Relaxed surfaces of Ba4Au3Ge20 (Pm-3n)

Miller indices refer to the conventional cell with roughly a = 11.0 Å. A slab's termination, or an adsorbate's site, needn't be the most stable one. Unless it was free, the lattice is the bulk crystal's, which may come from another functional.

A (311) slab (24 Au, 32 Ba and 160 Ge atoms), relaxed in r2SCAN+rVV10 with the first 102 atoms held:
216
Lattice="15.2583 0 0 7.6292 25.3031 0 0 0 30.717" pbc="T T F"
Ge 7.629 3.528 12.322
Ge 10.876 8.224 12.295
Ge 16.15 16.028 12.297
Ge 9.984 17.694 12.4
Ge 15.258 12.115 12.647
Ge 16.721 20.066 12.676
Ge 9.984 4.233 12.782
Ge 4.833 15.259 12.757
Ge 10.426 15.259 12.757
Ge 8.521 24.69 12.78
Ba 7.629 6.901 12.919
Ge 5.275 9.568 13.056
Ge 14.366 14.415 13.058
Ge 12.462 23.846 13.081
Ge 18.055 23.846 13.081
Ge 15.258 1.686 13.191
Ge 6.167 19.038 13.161
Ge 12.904 21.411 13.437
Ge 4.383 5.578 13.542
Ge 7.629 10.274 13.515
Ge 21.996 23.077 13.54
Au 1.907 5.176 13.732
Ba 13.351 5.176 13.732
Au 3.815 11.501 13.732
Ba 11.444 11.501 13.732
Ba 13.351 17.827 13.732
Au 17.166 17.827 13.732
Ge 7.629 12.729 13.949
Ge 19.641 17.425 13.922
Ge 14.366 25.229 13.924
Ge 12.904 1.592 14.027
Ge 6.167 3.964 14.303
Ge 15.258 21.316 14.273
Ge 14.366 8.588 14.406
Ge 5.275 13.434 14.408
Ge 10.426 24.46 14.383
Ge 20.091 24.46 14.383
Ba 7.629 16.102 14.545
Ge 4.833 7.744 14.707
Ge 10.426 7.744 14.707
Ge 9.984 18.769 14.682
Ge 16.15 23.616 14.684
Ge 1.462 2.936 14.787
Ge 15.258 10.888 14.817
Ge 9.984 5.309 15.064
Ge 7.629 19.475 15.141
Ge 16.15 6.975 15.167
Ge 10.876 14.779 15.169
Au 5.722 1.725 15.358
Ba 9.536 1.725 15.358
Au 13.351 14.377 15.358
Ba 17.166 14.377 15.358
Au 11.444 20.703 15.358
Ba 19.073 20.703 15.358
Ge 3.246 1.323 15.548
Ge 8.521 9.127 15.55
Ge 7.629 21.93 15.576
Ge 17.613 10.793 15.653
Ge 7.629 5.214 15.9
Ge 9.092 13.166 15.929
Ge 2.797 8.358 16.01
Ge 12.462 8.358 16.01
Ge 16.15 17.789 16.033
Ge 9.984 22.636 16.035
Ba 0 0 16.172
Ge 12.904 2.668 16.309
Ge 6.737 7.514 16.311
Ge 10.426 16.945 16.334
Ge 20.091 16.945 16.334
Ge 13.796 12.138 16.414
Ge 15.258 20.089 16.444
Ge 5.275 14.51 16.69
Ge 15.258 3.373 16.768
Ge 14.366 16.176 16.793
Ge 19.641 23.98 16.795
Ba 3.815 4.601 16.985
Au 11.444 4.601 16.985
Ba 5.722 10.926 16.985
Au 9.536 10.926 16.985
Ba 13.351 23.578 16.985
Au 17.166 23.578 16.985
Ge 15.258 5.828 17.202
Ge 12.012 10.524 17.175
Ge 6.737 18.329 17.177
Ge 12.904 19.994 17.28
Ge 7.629 14.416 17.526
Ge 12.462 17.559 17.636
Ge 18.055 17.559 17.636
Ge 21.425 22.367 17.556
Ge 6.737 1.687 17.659
Ge 12.904 6.534 17.661
Ba 15.258 9.201 17.798
Ge 17.613 11.869 17.935
Ge 8.521 16.715 17.937
Ge 2.797 0.843 17.96
Ge 12.462 0.843 17.96
Ge 16.721 21.339 18.041
Ge 7.629 3.987 18.07
Ge 9.984 23.711 18.317
Ge 8.521 0.074 18.42
Ge 3.246 7.878 18.422
Ge 15.258 12.574 18.395
Ge 2.828 7.01 7.972
Ba 15.341 4.684 8.129
Ge 14.835 22.374 8.282
Ge 15.565 24.708 8.289
Ge 16.463 20.489 8.377
Ge 3.144 3.005 8.731
Ge 15.988 7.993 8.87
Ge 17.936 24.824 9.114
Au 5.613 2.859 9.157
Ge 15.708 10.41 9.194
Ge 12.508 22.204 9.192
Ge 1.308 1.581 9.35
Ge 8.566 6.353 9.318
Ba 11.539 9.152 9.285
Ba 9.475 2.955 9.351
Ge 17.822 22.34 9.407
Au 3.191 9.059 9.478
Ge 17.894 11.53 9.524
Ge 12.484 5.637 9.625
Ba 15.343 13.907 9.647
Ge 7.599 8.69 9.69
Ge 6.28 0.56 9.799
Ge 2.842 5.263 9.821
Ge 12.623 16.544 9.85
Ge 12.186 12.445 10.033
Ge 6.796 4.772 10.241
Ge 12.868 3.365 10.454
Ge 14.498 6.902 10.632
Ge 14.827 17.219 10.563
Ge 15.387 19.661 10.574
Ge 12.139 24.258 10.563
Au 9.749 24.883 10.63
Ge 5.281 8.475 10.731
Ba 21.025 25.154 10.743
Ba 5.734 12.028 10.768
Au 9.84 11.983 10.802
Ba 18.857 18.258 10.8
Ge 15.265 2.974 11.033
Ge 13.937 10.873 10.992
Ge 6.691 15.464 11.025
Au 11.701 18.633 10.966
Ge 13.103 20.623 10.994
Ge 4.834 6.019 11.108
Ge 10.427 6.093 11.05
Ge 18.126 14.83 11.27
Ge 16.189 5.249 11.435
Ge 12.464 14.551 11.426
Ba 15.248 23.085 11.44
Ge 9.984 0.39 11.519
Ge 8.995 9.725 11.502
Ge 7.61 17.763 11.525
Ge 18.374 21.768 11.741
Ge 17.627 12.422 11.841
Ge 7.61 1.08 11.885
Ge 8.52 13.884 11.86
Ba 3.83 2.299 12.133
Au 13.375 8.607 12.109
Au 11.415 2.318 12.194
Ba 9.7 21.305 12.285
Au 20.745 21.265 12.3
Ba 17.088 8.808 12.361
Ba 9.666 20.075 18.384
Au 20.733 20.143 18.414
Ba 9.454 7.395 18.495
Au 18.992 13.847 18.484
Ba 11.617 13.912 18.512
Ge 9.979 3.497 18.578
Au 5.76 7.407 18.643
Ge 0.862 2.15 18.844
Ge 15.218 15.029 18.853
Ge 18.368 19.641 18.993
Ge 16.661 6.353 19.21
Ge 17.566 15.752 19.243
Ge 7.619 23.624 19.166
Ge 4.862 1.481 19.276
Ge 8.406 10.834 19.276
Ba 15.229 18.329 19.276
Ge 10.458 1.305 19.449
Ge 6.019 5.108 19.576
Ge 12.429 9.92 19.585
Ge 17.98 10.007 19.647
Ge 14.301 0.58 19.712
Ge 7.658 13.15 19.717
Ge 13.08 20.759 19.717
Ba 13.419 3.953 19.779
Au 11.634 22.707 19.779
Au 2.053 4.073 19.924
Ba 5.661 16.397 19.918
Ge 12.733 7.451 20.039
Ba 18.722 23.238 19.957
Ge 6.762 9.191 20.096
Au 9.695 16.413 20.122
Ge 12.094 17.105 20.148
Ge 15.356 21.757 20.117
Ge 14.868 24.207 20.153
Ge 4.96 10.751 20.421
Ge 14.355 11.284 20.448
Ge 5.274 13.101 20.382
Ge 4.423 3.596 20.529
Ge 10.448 11.006 20.607
Ge 15.146 7.64 20.657
Ge 12.635 24.793 20.785
Ge 13.911 15.565 20.953
Ba 17.111 13.135 21.345
Ge 9.101 14.342 21.347
Ge 17.768 19.084 21.329
Ge 16.149 9.777 21.41
Au 13.308 13.252 21.543
Ge 12.419 19.196 21.517
Ge 17.89 16.61 21.645
Ge 10.889 12.843 22.073
Ge 16.402 20.949 22.332
Ge 15.523 16.775 22.432
Ge 14.749 19.088 22.432

A (110) slab (12 Au, 16 Ba and 80 Ge atoms), relaxed in r2SCAN+rVV10 with the first 40 atoms held:
108
Lattice="10.7893 0 0 0 15.2583 0 0 0 30.4901" pbc="T T F"
Ge 2.065 0.892 12.607
Ge 8.724 0.892 12.607
Ge 3.33 6.737 12.607
Ge 7.46 6.737 12.607
Ge 5.395 3.246 13.177
Ge 0 4.383 13.177
Au 0 1.907 13.622
Au 5.395 5.722 13.622
Ba 5.395 9.536 13.622
Ba 0 13.351 13.622
Ge 1.261 9.984 14.069
Ge 9.528 9.984 14.069
Ge 4.133 12.904 14.069
Ge 6.656 12.904 14.069
Ge 3.417 0 14.511
Ge 7.372 0 14.511
Ge 1.977 7.629 14.511
Ge 8.812 7.629 14.511
Ge 5.395 1.462 14.961
Ge 0 6.167 14.961
Ba 2.697 3.815 15.529
Ba 8.092 3.815 15.529
Au 2.697 11.444 15.529
Au 8.092 11.444 15.529
Ge 0 1.462 16.097
Ge 5.395 6.167 16.097
Ge 1.977 0 16.547
Ge 8.812 0 16.547
Ge 3.417 7.629 16.547
Ge 7.372 7.629 16.547
Ge 4.133 9.984 16.989
Ge 6.656 9.984 16.989
Ge 1.261 12.904 16.989
Ge 9.528 12.904 16.989
Au 5.395 1.907 17.436
Au 0 5.722 17.436
Ba 0 9.536 17.436
Ba 5.395 13.351 17.436
Ge 0 3.246 17.881
Ge 5.395 4.383 17.881
Ge 0 9.306 8.331
Ge 5.395 13.581 8.331
Au 2.697 3.815 8.441
Au 8.092 3.815 8.441
Ba 2.697 11.444 8.478
Ba 8.092 11.444 8.478
Ge 2.079 7.839 8.616
Ge 8.71 7.839 8.616
Ge 3.316 15.048 8.616
Ge 7.473 15.048 8.616
Ge 4.159 2.066 9.217
Ge 6.63 2.066 9.217
Ge 1.235 5.563 9.217
Ge 9.554 5.563 9.217
Ba 0 2.035 10.029
Ba 5.395 5.594 10.029
Au 5.395 9.454 10.222
Au 0 13.433 10.222
Ge 0 10.917 10.324
Ge 5.395 11.97 10.324
Ge 3.187 8.474 10.771
Ge 7.602 8.474 10.771
Ge 2.208 14.413 10.771
Ge 8.582 14.413 10.771
Ge 3.435 2.762 11.627
Ge 7.354 2.762 11.627
Ge 1.96 4.867 11.627
Ge 8.83 4.867 11.627
Ba 0 7.663 11.556
Ba 5.395 15.225 11.556
Ge 1.971 10.433 11.763
Ge 8.819 10.433 11.763
Ge 3.424 12.454 11.763
Ge 7.365 12.454 11.763
Ge 3.318 0.888 18.432
Ge 7.472 0.888 18.432
Ge 2.077 6.741 18.432
Ge 8.712 6.741 18.432
Ba 0 0.099 19.264
Ge 1.987 2.808 19.332
Ge 8.802 2.808 19.332
Ge 3.408 4.821 19.332
Ge 7.382 4.821 19.332
Ba 5.395 7.53 19.264
Ge 3.494 10.469 19.391
Ge 7.296 10.469 19.391
Ge 1.901 12.418 19.391
Ge 8.888 12.418 19.391
Ge 2.237 8.465 20.278
Ge 8.552 8.465 20.278
Ge 3.157 14.422 20.278
Ge 7.632 14.422 20.278
Au 0 9.391 20.835
Au 5.395 13.496 20.835
Ba 5.395 1.844 21.048
Ba 0 5.785 21.048
Ge 5.395 10.927 20.976
Ge 0 11.961 20.976
Ge 1.416 2.685 21.79
Ge 9.373 2.685 21.79
Ge 3.978 4.945 21.79
Ge 6.811 4.945 21.79
Ge 2.03 0.265 22.215
Ge 8.759 0.265 22.215
Ge 3.364 7.364 22.215
Ge 7.425 7.364 22.215
Ge 5.395 8.735 22.326
Ge 0 14.153 22.326
